LaPt4In (Cmmm)

LaPt4In was derived from LaPd4Ga (Cmmm; itself a constructed crystal) by replacing Ga by In, then replacing Pd by Pt.

Method
We optimised the atoms and lattice with plane-wave r2SCAN in VASP, keeping the symmetry. For comparison we relaxed it with PBEsol (VASP), the machine-learned potential PET-OMat-S and MS0 (VASP).

Computing times, on virtual CPUs of a shared Intel Xeon server
Method | k-points | One run
r2SCAN (VASP) | 8×8×8 | 2.8 min on 8 CPUs
PBEsol (VASP) | 8×8×8 | 2.5 min on 2 CPUs
r2SCAN+rVV10 (VASP) | 8×8×8 | 2.8 min on 6 CPUs
MS0 (VASP) | 8×8×8 | 2.4 min on 4 CPUs
PET-OMat-S | n/a | under 1 s on 1 CPU
One run is the wall time to compute the 6-atom cell from scratch, at fixed geometry with those k-points, plus any analysis of its bands, orbitals and charges, which differs between methods.

Optical values are for the mean permittivity over polarisations, from direct transitions, broadened by 0.1 eV or more, and lack excitons, local fields and phonons. They have a k-mesh of their own (14×14×14), which can leave them a few per cent off. Free electrons have Gaussian fillings of 0.2 eV here, and an assumed damping of 0.1 eV. In tests on known metals, the reflectance of orange or red light was typically 5 points off, but up to 30 in coloured ones such as copper and gold. In tests on known crystals, the index and extinction at 193 nm were typically 0.1 off, and at times 0.6. MS0 is the first meta-GGA “made simple”. The density of states is a broadened average over interpolated bands, and can be 20% or more from the value at the Fermi level itself.

Structure
The crystal is orthorhombic (Cmmm). Its primitive cell in JSON:
{"lattice_angstrom": [[2.7856, -4.6757, 0.0], [2.7856, 4.6757, 0.0], [0.0, 0.0, 4.5154]], "species": ["In", "Pt", "Pt", "Pt", "Pt", "La"], "fractional": [[0.5, 0.5, 0.5], [0.0, 0.5, 0.5], [0.5, 0.0, 0.5], [0.6745, 0.3255, 0.0], [0.3255, 0.6745, 0.0], [0.0, 0.0, 0.0]]}

Stability
At 0 K, PET-OMat-S finds no imaginary vibration in a supercell of 48 atoms.

Properties
Property | r2SCAN | PBEsol | PET-OMat-S | MS0
Formation energy (eV/atom) | −0.901 | −0.785 | −0.806 | −0.848
Volume per atom (Å³) | 19.60 | 19.13 | 19.97 | 19.04
Reflectance at 589 nm (%) | 60.1 | 61.7 | n/a | 61.5
Refractive index at 589 nm | 2.76 | 2.72 | n/a | 2.76
Extinction coefficient at 193 nm | 1.53 | 1.57 | n/a | 1.53
Bulk modulus (GPa) | n/a | n/a | 142 | n/a
Density of states at E_F (states/eV per atom) | 0.38 | 0.39 | n/a | 0.39

It has no band gap in r2SCAN, and the states at the Fermi level are mainly Pt d. mTASK in the program VASP has no result, as it failed a test of convergence.